Relaxed structures from a DFT study of CCHCHCHC adsorbed on Si-terminated TaSi2(10-12)

They can include metastable forms and reference structures, such as a clean host or a free molecule. Learned potentials proposed many of the starting structures, and made any amorphous part.

A slab (C5H3Si60Ta27), relaxed in rev-vdW-DF2 with the first 45 atoms held:
95
Lattice="14.3049 0 0 -4.6427 10.6756 0 0 0 25" pbc="T T F"
Si 10.787 1.638 6
Si 6.519 2.264 6.038
Si -0.298 5.197 6
Si 9.74 5.822 6.038
Si 2.923 8.755 6
Si -1.344 9.381 6.038
Si 13.721 0.529 6.488
Si 2.636 4.087 6.488
Si 5.857 7.646 6.488
Ta 8.317 0.564 6.88
Si 4.068 1.101 6.86
Ta 11.538 4.123 6.88
Si 7.289 4.66 6.86
Ta 0.454 7.681 6.88
Si 10.509 8.218 6.86
Ta 0.257 3.004 7.31
Ta 3.478 6.563 7.31
Ta 6.698 10.121 7.31
Ta 1.67 0.107 7.74
Ta 4.891 3.665 7.74
Ta 8.112 7.224 7.74
Si 9.069 3.049 7.759
Si -2.015 6.607 7.759
Si 1.205 10.166 7.759
Si 12.182 1.921 8.132
Si 1.098 5.48 8.132
Si 4.319 9.038 8.132
Si 6.761 2.045 8.581
Si 2.493 2.671 8.62
Si 9.981 5.604 8.581
Si 5.714 6.229 8.62
Si -1.103 9.162 8.581
Si 8.935 9.788 8.62
Si 9.695 0.936 9.069
Si -1.389 4.494 9.069
Si 1.831 8.053 9.069
Si 0.042 1.508 9.442
Si 3.263 5.067 9.442
Si 6.483 8.625 9.442
Ta 4.291 0.971 9.461
Ta 7.512 4.53 9.461
Ta 10.733 8.088 9.461
Ta 10.536 3.411 9.891
Ta -0.548 6.97 9.891
Ta 2.672 10.528 9.891
Ta 11.947 0.512 10.302
Si 5.059 3.446 10.339
Ta 0.86 4.067 10.323
Si 8.267 7.006 10.315
Ta 4.089 7.635 10.308
Si -2.826 10.55 10.303
Si 8.184 2.309 10.708
Si 11.406 5.883 10.693
Si 0.318 9.436 10.688
Si 2.727 2.432 11.123
Si 12.785 3.072 11.167
Si 5.946 6.027 11.21
Si 1.714 6.612 11.172
Si 4.902 10.2 11.179
Si 9.137 9.574 11.258
Si 5.634 1.323 11.674
Si 8.889 4.91 11.72
Si -2.221 8.461 11.72
Ta 0.282 1.39 12.019
Ta 6.719 8.54 12.024
Ta 3.564 4.907 12.097
Si 10.382 1.928 12.176
Si -0.669 5.495 12.192
Si 2.54 9.039 12.22
Ta 3.31 0.195 12.367
Ta 9.759 7.343 12.392
Ta 6.562 3.779 12.476
Ta 11.181 4.493 12.846
Ta 0.062 8.012 12.816
Si 12.192 0.322 12.945
Ta 7.849 0.97 12.892
Si 1.193 3.774 13.011
Si 4.334 7.404 12.952
Si 7.376 6.301 13.223
Si -3.732 9.771 13.248
Si 3.36 2.537 13.456
Si 12.899 2.737 13.575
Si 1.653 6.17 13.602
Si -2.2 6.873 13.62
Si 4.882 9.788 13.595
Si 0.974 10.382 13.612
Si 9.052 3.397 13.723
C 4.776 3.945 13.701
C 7.412 2.774 14.242
C 4.651 3.711 15.098
C 6.887 2.7 15.565
H 3.719 4.019 15.602
C 5.631 3.138 15.952
H 7.514 2.261 16.351
H 5.352 3.009 17.001

A slab (C5H3Si60Ta27), relaxed in rev-vdW-DF2 with the first 45 atoms held:
95
Lattice="14.3049 0 0 -4.6427 10.6756 0 0 0 25" pbc="T T F"
Si 10.787 1.638 6
Si 6.519 2.264 6.038
Si -0.298 5.197 6
Si 9.74 5.822 6.038
Si 2.923 8.755 6
Si -1.344 9.381 6.038
Si 13.721 0.529 6.488
Si 2.636 4.087 6.488
Si 5.857 7.646 6.488
Ta 8.317 0.564 6.88
Si 4.068 1.101 6.86
Ta 11.538 4.123 6.88
Si 7.289 4.66 6.86
Ta 0.454 7.681 6.88
Si 10.509 8.218 6.86
Ta 0.257 3.004 7.31
Ta 3.478 6.563 7.31
Ta 6.698 10.121 7.31
Ta 1.67 0.107 7.74
Ta 4.891 3.665 7.74
Ta 8.112 7.224 7.74
Si 9.069 3.049 7.759
Si -2.015 6.607 7.759
Si 1.205 10.166 7.759
Si 12.182 1.921 8.132
Si 1.098 5.48 8.132
Si 4.319 9.038 8.132
Si 6.761 2.045 8.581
Si 2.493 2.671 8.62
Si 9.981 5.604 8.581
Si 5.714 6.229 8.62
Si -1.103 9.162 8.581
Si 8.935 9.788 8.62
Si 9.695 0.936 9.069
Si -1.389 4.494 9.069
Si 1.831 8.053 9.069
Si 0.042 1.508 9.442
Si 3.263 5.067 9.442
Si 6.483 8.625 9.442
Ta 4.291 0.971 9.461
Ta 7.512 4.53 9.461
Ta 10.733 8.088 9.461
Ta 10.536 3.411 9.891
Ta -0.548 6.97 9.891
Ta 2.672 10.528 9.891
Ta 11.942 0.509 10.336
Si 5.051 3.464 10.316
Ta 0.871 4.073 10.312
Si 8.259 7.001 10.313
Ta 4.085 7.626 10.306
Si -2.815 10.562 10.317
Si 8.184 2.329 10.7
Si 11.383 5.878 10.682
Si 0.337 9.411 10.652
Si 2.749 2.461 11.242
Si 12.769 3.064 11.162
Si 1.671 6.617 11.211
Si 9.179 9.576 11.179
Si 4.92 10.195 11.177
Si 5.901 6 11.266
Si 5.703 1.295 11.666
Si 8.842 4.928 11.723
Si -2.232 8.441 11.701
Ta 3.469 4.946 12.034
Ta 6.705 8.502 12.044
Ta 0.349 1.426 12.087
Si 10.375 1.943 12.171
Si -0.778 5.554 12.181
Si 2.521 9.088 12.153
Ta 3.352 0.166 12.368
Ta 6.541 3.76 12.404
Ta 9.751 7.351 12.391
Ta 11.11 4.477 12.813
Ta 0.048 8.067 12.811
Ta 7.917 0.926 12.856
Si 0.746 3.861 12.945
Si 12.357 0.196 13.027
Si 4.255 7.451 12.956
Si 4.234 2.63 13.227
Si 7.304 6.192 13.271
Si 10.025 9.732 13.504
Si 12.664 2.597 13.582
Si 8.871 3.322 13.62
Si 4.941 9.811 13.586
Si 1.019 10.428 13.632
C 1.665 0.401 13.714
Si 1.951 6.545 13.716
Si -2.228 6.892 13.653
C 2.066 4.691 13.954
C 1.588 1.661 14.366
C 2.869 2.421 14.712
C 2.908 3.879 14.741
H 0.782 1.863 15.093
H 3.662 4.335 15.396
H 3.384 1.946 15.561

A slab (C5H3Si60Ta27), relaxed in rev-vdW-DF2 with the first 45 atoms held:
95
Lattice="14.3049 0 0 -4.6427 10.6756 0 0 0 25" pbc="T T F"
Si 10.787 1.638 6
Si 6.519 2.264 6.038
Si -0.298 5.197 6
Si 9.74 5.822 6.038
Si 2.923 8.755 6
Si -1.344 9.381 6.038
Si 13.721 0.529 6.488
Si 2.636 4.087 6.488
Si 5.857 7.646 6.488
Ta 8.317 0.564 6.88
Si 4.068 1.101 6.86
Ta 11.538 4.123 6.88
Si 7.289 4.66 6.86
Ta 0.454 7.681 6.88
Si 10.509 8.218 6.86
Ta 0.257 3.004 7.31
Ta 3.478 6.563 7.31
Ta 6.698 10.121 7.31
Ta 1.67 0.107 7.74
Ta 4.891 3.665 7.74
Ta 8.112 7.224 7.74
Si 9.069 3.049 7.759
Si -2.015 6.607 7.759
Si 1.205 10.166 7.759
Si 12.182 1.921 8.132
Si 1.098 5.48 8.132
Si 4.319 9.038 8.132
Si 6.761 2.045 8.581
Si 2.493 2.671 8.62
Si 9.981 5.604 8.581
Si 5.714 6.229 8.62
Si -1.103 9.162 8.581
Si 8.935 9.788 8.62
Si 9.695 0.936 9.069
Si -1.389 4.494 9.069
Si 1.831 8.053 9.069
Si 0.042 1.508 9.442
Si 3.263 5.067 9.442
Si 6.483 8.625 9.442
Ta 4.291 0.971 9.461
Ta 7.512 4.53 9.461
Ta 10.733 8.088 9.461
Ta 10.536 3.411 9.891
Ta -0.548 6.97 9.891
Ta 2.672 10.528 9.891
Ta 11.945 0.505 10.302
Si 5.038 3.44 10.298
Ta 0.866 4.077 10.297
Si 8.28 7.004 10.34
Ta 4.077 7.627 10.316
Si -2.816 10.557 10.312
Si 8.176 2.313 10.676
Si 11.403 5.869 10.686
Si 0.32 9.435 10.697
Si 2.702 2.454 11.245
Si 12.774 3.07 11.15
Si 5.956 6.007 11.155
Si 1.696 6.628 11.16
Si 9.178 9.591 11.216
Si 4.919 10.166 11.203
Si 5.633 1.336 11.708
Si 8.843 4.909 11.725
Si -2.205 8.455 11.709
Ta 0.295 1.422 12.025
Ta 3.5 4.954 12.039
Ta 6.778 8.52 12.124
Si 2.486 9.038 12.142
Si 10.318 1.974 12.161
Si -0.683 5.5 12.202
Ta 3.331 0.221 12.39
Ta 6.53 3.742 12.351
Ta 9.764 7.365 12.444
Ta 7.893 0.915 12.822
Ta 11.12 4.493 12.837
Ta 0.045 8.034 12.848
Si 12.246 0.572 12.892
Si 1.134 3.93 12.928
Si 4.395 7.446 13.004
Si 4.132 2.643 13.236
Si -3.633 9.828 13.199
Si 6.647 6.041 13.45
Si -1.232 2.997 13.579
Si 8.856 3.314 13.644
Si 1.856 6.392 13.579
Si -2.202 6.87 13.64
Si 1.019 10.417 13.634
C 7.944 7.344 13.666
Si 4.936 9.857 13.704
C 6.84 9.908 13.928
C 8.646 7.705 14.835
C 7.521 9.861 15.217
H 9.155 6.911 15.399
C 8.45 8.924 15.566
H 7.321 10.675 15.925
H 8.987 9.036 16.512

A slab (C5H3Si60Ta27), relaxed in rev-vdW-DF2 with the first 45 atoms held:
95
Lattice="14.3049 0 0 -4.6427 10.6756 0 0 0 25" pbc="T T F"
Si 10.787 1.638 6
Si 6.519 2.264 6.038
Si -0.298 5.197 6
Si 9.74 5.822 6.038
Si 2.923 8.755 6
Si -1.344 9.381 6.038
Si 13.721 0.529 6.488
Si 2.636 4.087 6.488
Si 5.857 7.646 6.488
Ta 8.317 0.564 6.88
Si 4.068 1.101 6.86
Ta 11.538 4.123 6.88
Si 7.289 4.66 6.86
Ta 0.454 7.681 6.88
Si 10.509 8.218 6.86
Ta 0.257 3.004 7.31
Ta 3.478 6.563 7.31
Ta 6.698 10.121 7.31
Ta 1.67 0.107 7.74
Ta 4.891 3.665 7.74
Ta 8.112 7.224 7.74
Si 9.069 3.049 7.759
Si -2.015 6.607 7.759
Si 1.205 10.166 7.759
Si 12.182 1.921 8.132
Si 1.098 5.48 8.132
Si 4.319 9.038 8.132
Si 6.761 2.045 8.581
Si 2.493 2.671 8.62
Si 9.981 5.604 8.581
Si 5.714 6.229 8.62
Si -1.103 9.162 8.581
Si 8.935 9.788 8.62
Si 9.695 0.936 9.069
Si -1.389 4.494 9.069
Si 1.831 8.053 9.069
Si 0.042 1.508 9.442
Si 3.263 5.067 9.442
Si 6.483 8.625 9.442
Ta 4.291 0.971 9.461
Ta 7.512 4.53 9.461
Ta 10.733 8.088 9.461
Ta 10.536 3.411 9.891
Ta -0.548 6.97 9.891
Ta 2.672 10.528 9.891
Ta 11.951 0.511 10.306
Si 5.043 3.446 10.32
Ta 0.856 4.061 10.292
Si 8.272 7.025 10.318
Ta 4.09 7.625 10.306
Si -2.818 10.562 10.315
Si 8.187 2.305 10.673
Si 11.408 5.878 10.69
Si 0.304 9.438 10.684
Si 12.778 3.079 11.174
Si 1.678 6.614 11.154
Si 4.9 10.177 11.211
Si 2.701 2.473 11.275
Si 5.967 6.039 11.258
Si 9.138 9.565 11.25
Si 5.64 1.357 11.719
Si 8.903 4.847 11.684
Si -2.212 8.489 11.71
Ta 0.273 1.392 12.04
Ta 3.522 4.949 12.049
Ta 6.706 8.518 12.01
Si 10.392 1.948 12.154
Si -0.7 5.481 12.182
Si 2.486 9.095 12.188
Ta 3.316 0.221 12.406
Ta 6.528 3.78 12.406
Ta 9.805 7.331 12.381
Ta 7.926 0.93 12.817
Ta 11.127 4.481 12.848
Ta 0.046 8.032 12.823
Si 1.097 3.838 12.936
Si 3.973 7.372 12.941
Si 12.129 0.297 12.963
Si 7.579 6.292 13.216
Si -3.765 9.751 13.258
Si 4.077 2.563 13.368
Si 12.752 2.655 13.58
Si 8.888 3.266 13.63
Si 1.683 6.199 13.593
Si -2.192 6.878 13.615
Si 1.013 10.428 13.648
C 4.743 4.278 13.745
Si 5.136 10 13.718
C 5.325 8.124 13.943
C 5.795 4.65 14.605
C 6.216 7.387 14.764
C 6.495 5.964 14.889
H 6.129 3.908 15.341
H 6.926 7.973 15.366
H 7.213 5.802 15.702

A slab (C5H3Si60Ta27), relaxed in rev-vdW-DF2 with the first 45 atoms held:
95
Lattice="14.3049 0 0 -4.6427 10.6756 0 0 0 25" pbc="T T F"
Si 10.787 1.638 6
Si 6.519 2.264 6.038
Si -0.298 5.197 6
Si 9.74 5.822 6.038
Si 2.923 8.755 6
Si -1.344 9.381 6.038
Si 13.721 0.529 6.488
Si 2.636 4.087 6.488
Si 5.857 7.646 6.488
Ta 8.317 0.564 6.88
Si 4.068 1.101 6.86
Ta 11.538 4.123 6.88
Si 7.289 4.66 6.86
Ta 0.454 7.681 6.88
Si 10.509 8.218 6.86
Ta 0.257 3.004 7.31
Ta 3.478 6.563 7.31
Ta 6.698 10.121 7.31
Ta 1.67 0.107 7.74
Ta 4.891 3.665 7.74
Ta 8.112 7.224 7.74
Si 9.069 3.049 7.759
Si -2.015 6.607 7.759
Si 1.205 10.166 7.759
Si 12.182 1.921 8.132
Si 1.098 5.48 8.132
Si 4.319 9.038 8.132
Si 6.761 2.045 8.581
Si 2.493 2.671 8.62
Si 9.981 5.604 8.581
Si 5.714 6.229 8.62
Si -1.103 9.162 8.581
Si 8.935 9.788 8.62
Si 9.695 0.936 9.069
Si -1.389 4.494 9.069
Si 1.831 8.053 9.069
Si 0.042 1.508 9.442
Si 3.263 5.067 9.442
Si 6.483 8.625 9.442
Ta 4.291 0.971 9.461
Ta 7.512 4.53 9.461
Ta 10.733 8.088 9.461
Ta 10.536 3.411 9.891
Ta -0.548 6.97 9.891
Ta 2.672 10.528 9.891
Ta 11.954 0.51 10.332
Si 5.051 3.442 10.306
Ta 0.867 4.078 10.307
Si 8.264 7.004 10.32
Ta 4.079 7.638 10.303
Si -2.825 10.565 10.314
Si 8.158 2.324 10.687
Si 11.397 5.877 10.685
Si 0.317 9.435 10.69
Si 1.696 6.63 11.15
Si 2.696 2.447 11.238
Si 12.78 3.071 11.226
Si 4.895 10.185 11.217
Si 5.91 6.026 11.262
Si 9.165 9.576 11.293
Si 5.631 1.369 11.717
Si 8.854 4.918 11.729
Si -2.185 8.444 11.66
Ta 0.297 1.387 12.035
Ta 3.488 4.957 12.032
Ta 6.717 8.521 12.035
Si -0.702 5.537 12.14
Si 2.465 9.034 12.128
Si 10.285 2.031 12.187
Ta 3.324 0.215 12.388
Ta 6.531 3.794 12.383
Ta 9.78 7.325 12.385
Ta 7.88 0.913 12.826
Ta 11.144 4.505 12.83
Ta 0.045 8.038 12.84
Si 1.105 3.949 12.945
Si 11.979 0.536 12.951
Si 4.306 7.422 12.961
Si 4.103 2.66 13.239
Si -3.555 9.701 13.248
Si 7.353 6.218 13.25
Si 1.806 6.355 13.569
Si -2.22 6.888 13.638
Si 1.003 10.434 13.627
Si -1.105 3.103 13.719
Si 8.841 3.345 13.669
Si 4.786 9.689 13.714
C 13.351 1.244 13.992
C 6.656 9.815 13.978
C 13.784 0.492 15.119
C 7.376 9.414 15.12
C 8.569 9.981 15.599
H 0.297 0.912 15.72
H 6.952 8.599 15.723
H 9.034 9.519 16.471
